Trigonal LiLaZnP2 from first principles

LiLaZnP2 was derived from LiLaZnAs2 (P3m1; itself a constructed crystal) by replacing As by P.

VASP relaxed the cell in r2SCAN, with PBE PAW potentials (Li_sv, P, Zn, La), a 520 eV cutoff, Gaussian smearing of 0.02 eV. That geometry also served for the hybrid HSE06 (VASP).

Computing times, on virtual CPUs of a shared Intel Xeon server
Method | k-points | One run
r2SCAN (VASP) | 7×7×4 | not given
rSCAN (VASP) | 7×7×4 | not given
TASK (GPAW) | 7×7×4 | 72 s on 2 CPUs
PBE0 (VASP) | 4×4×2 | not given
HSE06 (VASP) | 4×4×2 | not given
One run is the wall time to compute the 5-atom cell from scratch, at fixed geometry with those k-points, plus any analysis of its bands, orbitals and charges, which differs between methods.

The formation energy's elemental references include orthorhombic P. For the thermal conductivity, force constants were fitted to randomly displaced supercells, with k-meshes of their own, for the phonons' Boltzmann equation with three-phonon, four-phonon and isotope scattering. The crystal is perfect, ordered and at its 0 K volume, and conduction and scattering by electrons are left out. With r2SCAN or PBEsol, half of about 90 measured crystals came within a fifth and nine in ten within a factor of 2, not counting the softest and most anharmonic, for which no value is given. Where no program gave Born charges under r2SCAN, PBEsol's were used, which in eleven tests changed a value by up to 4%. A learned potential lacks long-range dipole forces, and is typically 10 to 25% from DFT.

The crystal is trigonal (P3m1). Its primitive cell in POSCAR format:
LiLaZnP2
1.0
4.1617 0 0
-2.0808 3.6041 0
0 0 6.7988
Li Zn P La
1 1 2 1
Direct
0 0 0.9977
0.6667 0.3333 0.7583
0 0 0.6324
0.6667 0.3333 0.1122
0.3333 0.6667 0.3646

Band gap (eV): r2SCAN gives 0.99, HSE06 gives 1.20
Formation energy (eV/atom): r2SCAN gives −1.108
Volume per atom (Å³): r2SCAN gives 20.40
Mean lattice thermal conductivity at 300 K (W/(m K)): r2SCAN gives 5.59

In r2SCAN the gap is indirect; the valence edge is mainly P p. PBE0 typically makes a semiconductor's gap 0.5 eV too wide. The hybrid PBE0 in the program VASP disagrees on the band gap, giving 1.85 eV. Local-orbital PBEsol+D3(BJ) in the program PySCF disagrees on the band gap, giving 0.46 eV.

At 0 K, PBEsol in the program VASP finds no imaginary vibration at the zone centre.